Relaxed structures from a DFT study of one Mg atom on free-standing graphene with a divacancy whose 4 rim atoms are replaced by N and O in turn

They can include metastable forms and reference structures, such as a clean host or a free molecule. Learned potentials proposed many of the starting structures, and made any amorphous part.

A slab (C66MgN2O2), relaxed in r2SCAN+rVV10:
71
Lattice="14.7285 0 0 -7.3642 12.7552 0 0 0 14" pbc="T T F"
C 6.747 0.355 6.947
C 4.305 1.797 6.947
C 6.766 1.77 6.944
C 3.093 2.526 6.942
C 5.536 2.485 6.937
C 8.001 2.47 6.946
C 0.636 3.947 6.945
C 3.083 3.929 6.922
C 5.535 3.899 6.925
C 7.995 3.883 6.941
C -0.598 4.64 6.95
C 1.861 4.641 6.922
C 4.313 4.615 6.915
C 6.765 4.595 6.928
C 9.222 4.589 6.946
C -3.069 6.025 6.948
C -0.617 6.041 6.937
C 1.838 6.046 6.913
C 4.296 6.022 6.907
C 6.752 6.004 6.925
C 9.213 6.004 6.945
C 3.066 6.734 6.905
C 5.523 6.71 6.914
C 7.978 6.715 6.939
C 10.43 6.731 6.949
C -1.851 6.752 6.943
C 0.609 6.752 6.921
C 3.049 8.14 6.909
C 5.501 8.114 6.92
C -1.861 8.166 6.943
C 0.597 8.16 6.922
C 4.279 8.826 6.916
C 6.726 8.809 6.943
C -0.633 8.872 6.935
C 1.827 8.856 6.917
C 4.268 10.23 6.934
C -0.64 10.286 6.941
C 1.825 10.27 6.929
C 0.595 10.985 6.938
C 3.057 10.959 6.939
C 0.614 12.401 6.945
C 9.219 0.346 6.95
C 11.699 0.281 6.977
C 4.277 0.372 6.96
N 1.867 0.451 7
C 11.74 1.725 6.977
C 1.871 1.82 6.967
C 9.239 1.757 6.954
O -0.548 1.859 7.013
C 10.484 2.45 6.962
C 12.918 2.511 6.981
C 0.68 2.568 6.967
C -1.818 3.899 6.963
C 10.46 3.873 6.955
C 11.67 4.602 6.954
C 7.96 8.115 6.951
C -4.309 8.154 6.955
C -3.099 8.883 6.954
C 9.179 8.857 6.964
C -5.557 10.245 6.982
C 6.681 10.188 6.964
C -3.123 10.306 6.962
C 5.49 10.936 6.961
O 7.91 10.896 7.013
C -4.379 11.031 6.978
C -1.877 10.998 6.953
N 5.494 12.305 6.995
C -1.857 12.41 6.953
C 3.084 12.384 6.954
C -4.338 12.474 6.981
Mg -0.002 0 7.095

A slab (C66MgN2O2), relaxed in r2SCAN+rVV10:
71
Lattice="14.7285 0 0 -7.3642 12.7552 0 0 0 14" pbc="T T F"
Mg 14.727 0 6.912
C 11.699 0.281 7.038
N 1.868 0.451 7.018
C 11.741 1.725 7.035
C 1.872 1.82 7.046
O -0.548 1.859 6.997
C 10.484 2.45 7.047
C 12.918 2.511 7.026
C 0.68 2.568 7.042
C -1.818 3.899 7.037
C 10.46 3.873 7.047
C -0.598 4.641 7.046
C 11.67 4.602 7.044
C -3.068 6.025 7.046
C 10.43 6.731 7.047
C 7.96 8.115 7.049
C -4.309 8.154 7.045
C -3.099 8.883 7.048
C 9.179 8.856 7.04
C -5.557 10.245 7.029
C 6.681 10.188 7.047
C -3.123 10.306 7.048
O 7.909 10.896 7.002
C -4.379 11.031 7.035
N 5.494 12.304 7.022
C -4.338 12.474 7.036
C 9.219 0.346 7.065
C 4.278 0.372 7.058
C 6.747 0.355 7.07
C 4.305 1.797 7.068
C 6.766 1.77 7.071
C 9.239 1.757 7.059
C 3.094 2.526 7.069
C 5.536 2.485 7.075
C 8.001 2.47 7.066
C 0.636 3.947 7.055
C 3.083 3.93 7.08
C 5.535 3.9 7.08
C 7.995 3.883 7.064
C 1.861 4.641 7.075
C 4.313 4.615 7.086
C 6.765 4.595 7.073
C 9.222 4.589 7.054
C -0.617 6.041 7.056
C 1.838 6.046 7.08
C 4.296 6.022 7.088
C 6.752 6.004 7.072
C 9.213 6.004 7.052
C 3.066 6.734 7.088
C 5.523 6.709 7.082
C 7.978 6.715 7.058
C -1.851 6.752 7.051
C 0.609 6.752 7.071
C 3.049 8.14 7.088
C 5.5 8.114 7.079
C -1.861 8.166 7.054
C 0.597 8.161 7.074
C 4.278 8.826 7.084
C 6.725 8.808 7.06
C -0.633 8.872 7.065
C 1.827 8.856 7.082
C 4.268 10.229 7.073
C -0.64 10.286 7.067
C 1.825 10.27 7.078
C 5.49 10.935 7.051
C -1.877 10.998 7.059
C 0.595 10.985 7.073
C 3.057 10.959 7.072
C -1.857 12.41 7.064
C 0.614 12.4 7.071
C 3.084 12.383 7.06
